Relaxed structures: NbVAl6

One point defect at a time was put into NbVAl6: Al vacancy (next to 8 Al and 4 V); Al vacancy (next to 8 Al, 2 Nb and 2 V). The perfect cell has 32 atoms. Its lattice was held, and the atoms relaxed.

NbVAl6 (P4/mmm), relaxed in PBEsol:
{"group": "P4/mmm", "cell": {"a": 3.784, "c": 8.407}, "sites": [["Al", "1b", 0, 0, 0.5], ["Al", "1c", 0.5, 0.5, 0], ["Al", "4i", 0, 0.5, 0.2563], ["Nb", "1a", 0, 0, 0], ["V", "1d", 0.5, 0.5, 0.5]]}

NbVAl6 (P4/mmm), relaxed in r2SCAN+SOC:
{"group": "P4/mmm", "cell": {"a": 3.793, "c": 8.407}, "sites": [["Al", "1b", 0, 0, 0.5], ["Al", "1c", 0.5, 0.5, 0], ["Al", "4i", 0, 0.5, 0.2566], ["Nb", "1a", 0, 0, 0], ["V", "1d", 0.5, 0.5, 0.5]]}

A neutral Al vacancy (next to 8 Al and 4 V) in NbVAl6 (P4/mmm), 32-atom cell, relaxed in r2SCAN:
{"group": "I4/mmm", "cell": {"a": 7.585, "c": 16.815}, "sites": [["Al", "2b", 0, 0, 0.5], ["Al", "4c", 0, 0.5, 0], ["Al", "8f", 0.25, 0.25, 0.25], ["Al", "16n", 0, 0.2469, 0.1179], ["Al", "16n", 0, 0.2507, 0.3781], ["Nb", "4d", 0, 0.5, 0.25], ["Nb", "4e", 0, 0, 0.2476], ["V", "8h", 0.2427, 0.2427, 0.5]]}

A neutral Al vacancy (next to 8 Al and 4 V) in NbVAl6 (P4/mmm), 32-atom cell, relaxed in PBEsol:
{"group": "I4/mmm", "cell": {"a": 7.568, "c": 16.813}, "sites": [["Al", "2b", 0, 0, 0.5], ["Al", "4c", 0, 0.5, 0], ["Al", "8f", 0.25, 0.25, 0.25], ["Al", "16n", 0, 0.2465, 0.1177], ["Al", "16n", 0, 0.2509, 0.3779], ["Nb", "4d", 0, 0.5, 0.25], ["Nb", "4e", 0, 0, 0.2475], ["V", "8h", 0.2428, 0.2428, 0.5]]}

A neutral Al vacancy (next to 8 Al and 4 V) in NbVAl6 (P4/mmm), 32-atom cell, relaxed in r2SCAN+SOC:
{"group": "I4/mmm", "cell": {"a": 7.586, "c": 16.814}, "sites": [["Al", "2b", 0, 0, 0.5], ["Al", "4c", 0, 0.5, 0], ["Al", "8f", 0.25, 0.25, 0.25], ["Al", "16n", 0, 0.2469, 0.1179], ["Al", "16n", 0, 0.2507, 0.3781], ["Nb", "4d", 0, 0.5, 0.25], ["Nb", "4e", 0, 0, 0.2476], ["V", "8h", 0.2428, 0.2428, 0.5]]}

A neutral Al vacancy (next to 8 Al, 2 Nb and 2 V) in NbVAl6 (P4/mmm), 32-atom cell, relaxed in r2SCAN:
{"group": "Imm2", "cell": {"a": 7.585, "b": 7.585, "c": 16.815}, "sites": [["Al", "2a", 0, 0, 0.1212], ["Al", "2a", 0, 0, 0.6223], ["Al", "2a", 0, 0, 0.8781], ["Al", "2b", 0, 0.5, 0.1207], ["Al", "2b", 0, 0.5, 0.3783], ["Al", "2b", 0, 0.5, 0.6222], ["Al", "2b", 0, 0.5, 0.8786], ["Al", "4c", 0.2407, 0, 0.4972], ["Al", "4c", 0.2478, 0, 0.9984], ["Al", "4d", 0, 0.2438, 0.2526], ["Al", "4d", 0, 0.2482, 0.7523], ["Al", "8e", 0.237, 0.2389, 0.3781], ["Al", "8e", 0.2499, 0.2502, 0.1217], ["Nb", "4c", 0.2461, 0.5, 0.7477], ["Nb", "4c", 0.2479, 0.5, 0.2499], ["V", "4d", 0, 0.252, 0], ["V", "4d", 0, 0.2571, 0.5026]]}

A neutral Al vacancy (next to 8 Al, 2 Nb and 2 V) in NbVAl6 (P4/mmm), 32-atom cell, relaxed in PBEsol:
{"group": "Imm2", "cell": {"a": 7.568, "b": 7.568, "c": 16.813}, "sites": [["Al", "2a", 0, 0, 0.1214], ["Al", "2a", 0, 0, 0.6224], ["Al", "2a", 0, 0, 0.8779], ["Al", "2b", 0, 0.5, 0.1208], ["Al", "2b", 0, 0.5, 0.3782], ["Al", "2b", 0, 0.5, 0.6222], ["Al", "2b", 0, 0.5, 0.8785], ["Al", "4c", 0.2397, 0, 0.4971], ["Al", "4c", 0.2475, 0, 0.9982], ["Al", "4d", 0, 0.2431, 0.2528], ["Al", "4d", 0, 0.2478, 0.7525], ["Al", "8e", 0.2355, 0.2375, 0.3779], ["Al", "8e", 0.2498, 0.2503, 0.1218], ["Nb", "4c", 0.2455, 0.5, 0.7475], ["Nb", "4c", 0.2475, 0.5, 0.25], ["V", "4d", 0, 0.2525, 0], ["V", "4d", 0, 0.2576, 0.5028]]}

A neutral Al vacancy (next to 8 Al, 2 Nb and 2 V) in NbVAl6 (P4/mmm), 32-atom cell, relaxed in r2SCAN+SOC:
{"group": "Imm2", "cell": {"a": 7.586, "b": 7.586, "c": 16.814}, "sites": [["Al", "2a", 0, 0, 0.1207], ["Al", "2a", 0, 0, 0.3783], ["Al", "2a", 0, 0, 0.6222], ["Al", "2a", 0, 0, 0.8786], ["Al", "2b", 0, 0.5, 0.1212], ["Al", "2b", 0, 0.5, 0.6222], ["Al", "2b", 0, 0.5, 0.8781], ["Al", "4c", 0.2407, 0.5, 0.4972], ["Al", "4c", 0.2478, 0.5, 0.9984], ["Al", "4d", 0, 0.2519, 0.7523], ["Al", "4d", 0, 0.2562, 0.2526], ["Al", "8e", 0.2371, 0.261, 0.3781], ["Al", "8e", 0.2499, 0.2498, 0.1217], ["Nb", "4c", 0.2461, 0, 0.7477], ["Nb", "4c", 0.2479, 0, 0.2499], ["V", "4d", 0, 0.2429, 0.5026], ["V", "4d", 0, 0.248, 0]]}
